Relaxed crystal structures

Ti5Te4 (I4/m), relaxed in r2SCAN:
{"group": "I4/m", "cell": {"a": 10.185, "c": 3.764}, "sites": [["Ti", "2a", 0, 0, 0], ["Ti", "8h", 0.3142, 0.3794, 0], ["Te", "8h", 0.0602, 0.2778, 0]]}

In2Sn2Te5 (P-3m1), relaxed in r2SCAN:
{"group": "P-3m1", "cell": {"a": 4.36, "c": 17.846}, "sites": [["Te", "1a", 0, 0, 0], ["Sn", "2d", "1/3", "2/3", 0.1067], ["Te", "2d", "2/3", "1/3", 0.2098], ["In", "2c", 0, 0, 0.3221], ["Te", "2d", "1/3", "2/3", 0.4022]]}

Mg4Hg2In2Te (I4/mmm), relaxed in r2SCAN:
{"group": "I4/mmm", "cell": {"a": 3.741, "c": 29.581}, "sites": [["Te", "2a", 0, 0, 0], ["Mg", "4e", 0, 0, 0.4436], ["Hg", "4e", 0, 0, 0.1141], ["Mg", "4e", 0, 0, 0.3372], ["In", "4e", 0, 0, 0.2221]]}

Mg4Cd2In2Te (I4/mmm), relaxed in r2SCAN:
{"group": "I4/mmm", "cell": {"a": 3.798, "c": 28.923}, "sites": [["Te", "2a", 0, 0, 0], ["Mg", "4e", 0, 0, 0.4438], ["Cd", "4e", 0, 0, 0.114], ["Mg", "4e", 0, 0, 0.3348], ["In", "4e", 0, 0, 0.2225]]}

Ca4Cd2In2Te (I4/mmm), relaxed in PBE:
{"group": "I4/mmm", "cell": {"a": 3.964, "c": 32.87}, "sites": [["Te", "2a", 0, 0, 0], ["Ca", "4e", 0, 0, 0.4439], ["Cd", "4e", 0, 0, 0.115], ["Ca", "4e", 0, 0, 0.3323], ["In", "4e", 0, 0, 0.2271]]}

Pt2In6Te (I4/mmm), relaxed in PBE:
{"group": "I4/mmm", "cell": {"a": 4.614, "c": 22.242}, "sites": [["Te", "2a", 0, 0, 0], ["In", "8g", 0, 0.5, 0.1046], ["In", "4d", 0, 0.5, 0.25], ["Pt", "4e", 0, 0, 0.3255]]}

Mg4Cd2In2Te (P-3m1), relaxed in r2SCAN:
{"group": "P-3m1", "cell": {"a": 3.527, "c": 20.189}, "sites": [["Te", "1a", 0, 0, 0], ["Mg", "2d", "1/3", "2/3", 0.1045], ["Cd", "2d", "2/3", "1/3", 0.2136], ["Mg", "2c", 0, 0, 0.3245], ["In", "2d", "1/3", "2/3", 0.4406]]}

Mg4Cd2In2Te (P-3m1), relaxed in r2SCAN:
{"group": "P-3m1", "cell": {"a": 3.575, "c": 20.29}, "sites": [["Te", "1a", 0, 0, 0], ["Mg", "2d", "1/3", "2/3", 0.1009], ["Mg", "2d", "2/3", "1/3", 0.2198], ["Cd", "2c", 0, 0, 0.329], ["In", "2d", "1/3", "2/3", 0.4412]]}

Y2Zr2Te5 (P-3m1), relaxed in PBE:
{"group": "P-3m1", "cell": {"a": 4.208, "c": 17.633}, "sites": [["Te", "1a", 0, 0, 0], ["Y", "2d", "1/3", "2/3", 0.1115], ["Te", "2d", "2/3", "1/3", 0.2114], ["Zr", "2c", 0, 0, 0.3049], ["Te", "2d", "1/3", "2/3", 0.3998]]}

Y2Mg4Cd2Te (I4/mmm), relaxed in r2SCAN:
{"group": "I4/mmm", "cell": {"a": 3.649, "c": 32.702}, "sites": [["Te", "2a", 0, 0, 0], ["Y", "4e", 0, 0, 0.4406], ["Cd", "4e", 0, 0, 0.1229], ["Mg", "4e", 0, 0, 0.3302], ["Mg", "4e", 0, 0, 0.2239]]}

Mg4Cd2In2Te (I4/mmm), relaxed in PBE:
{"group": "I4/mmm", "cell": {"a": 3.825, "c": 29.454}, "sites": [["Te", "2a", 0, 0, 0], ["Mg", "4e", 0, 0, 0.4444], ["Cd", "4e", 0, 0, 0.1122], ["Mg", "4e", 0, 0, 0.3367], ["In", "4e", 0, 0, 0.2212]]}
